Relaxed structures from a DFT study of these cases:
- tricarbonyl(2,3-dimethylbutadiene)ruthenium adsorbed on a full inhibitor layer of ethanol (bound by EtOH → C2H5O* + ½ H2; 4.7 per nm²) on bare Cu(111)
- the reaction Ru(dmbd)(CO)3 → Ru(dmbd)(CO)2* + CO* (Ru(dmbd)(CO)3 = tricarbonyl(2,3-dimethylbutadiene)ruthenium) at a full inhibitor layer of ethanol (bound by EtOH → C2H5O* + ½ H2; 4.7 per nm²) on bare Cu(111)
- tricarbonyl(2,3-dimethylbutadiene)ruthenium adsorbed on a full inhibitor layer of ethanol (bound by EtOH → C2H5O* + ½ H2; 4.7 per nm²), less one molecule per cell, on bare Cu(111)
- the reaction Ru(dmbd)(CO)3 → Ru(CO)3* + dmbd* (Ru(dmbd)(CO)3 = tricarbonyl(2,3-dimethylbutadiene)ruthenium) at a full inhibitor layer of ethanol (bound by EtOH → C2H5O* + ½ H2; 4.7 per nm²), less one molecule per cell, on bare Cu(111)
- the reaction Ru(dmbd)(CO)3 → Ru(dmbd)(CO)2* + CO* (Ru(dmbd)(CO)3 = tricarbonyl(2,3-dimethylbutadiene)ruthenium) at a full inhibitor layer of ethanol (bound by EtOH → C2H5O* + ½ H2; 4.7 per nm²), less one molecule per cell, on bare Cu(111)

They can include metastable forms and reference structures, such as a clean host or a free molecule. Learned potentials proposed many of the starting structures, and made any amorphous part.

A slab (C12Cu108H30O6), relaxed in r2SCAN+rVV10 with the first 54 atoms held:
156
Lattice="13.0813 0 0 -6.5407 11.3288 0 0 0 25" pbc="T T F"
Cu 2.907 0 6
Cu 7.267 0 6
Cu 11.628 0 6
Cu 0.727 1.259 6
Cu 5.087 1.259 6
Cu 9.448 1.259 6
Cu -1.454 2.518 6
Cu 2.907 2.518 6
Cu 7.267 2.518 6
Cu 0.727 3.776 6
Cu 5.087 3.776 6
Cu 9.448 3.776 6
Cu -1.454 5.035 6
Cu 2.907 5.035 6
Cu 7.267 5.035 6
Cu -3.634 6.294 6
Cu 0.727 6.294 6
Cu 5.087 6.294 6
Cu -1.454 7.553 6
Cu 2.907 7.553 6
Cu 7.267 7.553 6
Cu -3.634 8.811 6
Cu 0.727 8.811 6
Cu 5.087 8.811 6
Cu -5.814 10.07 6
Cu -1.453 10.07 6
Cu 2.907 10.07 6
Cu 1.454 0 8.056
Cu 5.814 0 8.056
Cu 10.174 0 8.056
Cu -0.727 1.259 8.056
Cu 3.634 1.259 8.056
Cu 7.994 1.259 8.056
Cu 1.454 2.518 8.056
Cu 5.814 2.518 8.056
Cu 10.174 2.518 8.056
Cu -0.727 3.776 8.056
Cu 3.634 3.776 8.056
Cu 7.994 3.776 8.056
Cu -2.907 5.035 8.056
Cu 1.454 5.035 8.056
Cu 5.814 5.035 8.056
Cu -0.727 6.294 8.056
Cu 3.634 6.294 8.056
Cu 7.994 6.294 8.056
Cu -2.907 7.553 8.056
Cu 1.454 7.553 8.056
Cu 5.814 7.553 8.056
Cu -5.087 8.811 8.056
Cu -0.727 8.811 8.056
Cu 3.634 8.811 8.056
Cu -2.907 10.07 8.056
Cu 1.454 10.07 8.056
Cu 5.814 10.07 8.056
Cu 6.526 1.237 10.09
Cu 10.899 1.238 10.118
Cu 2.167 1.25 10.121
Cu -0.006 2.518 10.137
Cu 4.355 2.498 10.094
Cu 8.733 2.504 10.094
Cu 2.181 3.769 10.11
Cu 6.533 3.777 10.124
Cu 10.893 3.76 10.089
Cu 0.005 5.027 10.091
Cu 4.349 5.004 10.121
Cu 8.719 5.015 10.142
Cu -2.214 6.289 10.103
Cu 2.169 6.274 10.099
Cu 6.551 6.282 10.084
Cu 0.003 7.527 10.103
Cu 4.351 7.538 10.065
Cu 8.72 7.543 10.141
Cu -2.199 8.812 10.09
Cu 2.171 8.798 10.069
Cu 6.544 8.789 10.121
Cu -0.023 10.047 10.096
Cu -4.374 10.06 10.112
Cu 4.352 10.071 10.094
Cu -2.185 11.32 10.11
Cu 2.178 11.326 10.099
Cu 6.524 11.318 10.085
Cu 2.884 0.04 12.118
Cu 0.719 1.27 12.149
Cu -1.418 2.527 12.131
Cu 2.865 2.516 12.132
Cu 7.278 2.481 12.078
Cu -1.466 5.053 12.071
Cu 5.066 6.305 12.083
Cu -1.444 7.536 12.097
Cu 2.905 7.577 12.102
Cu 0.734 8.802 12.12
Cu 5.034 8.769 12.1
Cu 2.876 10.025 12.125
Cu 7.243 10.023 12.134
Cu 0.732 11.29 12.118
Cu 5.155 1.23 12.153
Cu 9.391 1.155 12.174
Cu 0.692 3.745 12.163
Cu 5.095 3.789 12.184
Cu 9.43 3.779 12.166
Cu 7.223 4.971 12.168
Cu 2.97 5.079 12.159
Cu -3.572 6.283 12.224
Cu 0.697 6.353 12.174
Cu 7.215 7.582 12.164
Cu -3.639 8.771 12.162
Cu -1.379 10.044 12.156
Cu 5.02 11.258 12.159
O 10.212 2.417 13.494
O 4.303 2.45 13.539
O 1.479 5.029 13.493
O 7.912 6.278 13.531
O -2.902 10.13 13.494
O 6.531 11.317 13.53
H 5.598 6.895 14.802
H 1.887 1.213 14.903
C 10.287 2.299 14.912
H 6.355 3.373 14.935
C 1.431 5.113 14.912
C 7.659 6.272 14.935
C -2.643 10.134 14.896
C -6.408 11.318 14.944
C 4.425 2.463 14.956
H -0.591 4.395 15.041
H -0.449 6.156 14.992
H -2.441 7.998 15.008
H 6.739 8.225 14.975
H 0.396 2.125 15.11
H 5.021 4.525 15.084
H -1.582 10.364 15.057
H 9.861 1.332 15.205
H 11.342 2.3 15.21
H 9.956 4.394 15.245
H 7.416 5.253 15.243
H 2.028 5.978 15.228
H -5.883 10.404 15.25
H 4.78 1.481 15.289
H 8.494 3.399 15.287
H 1.896 4.211 15.328
C 6.524 7.202 15.298
C 0.912 1.204 15.396
H 3.436 2.626 15.399
C 5.381 3.543 15.401
C 0.003 5.244 15.392
H -4.066 8.608 15.361
H -3.233 10.933 15.361
H 5.677 11.294 15.402
H 8.579 6.557 15.455
C -3.001 8.8 15.501
C 9.547 3.435 15.572
H 6.356 7.203 16.379
H 1.061 1.202 16.48
H 5.505 3.543 16.487
H -0.043 5.276 16.484
H -2.779 8.778 16.572
H 9.615 3.375 16.661
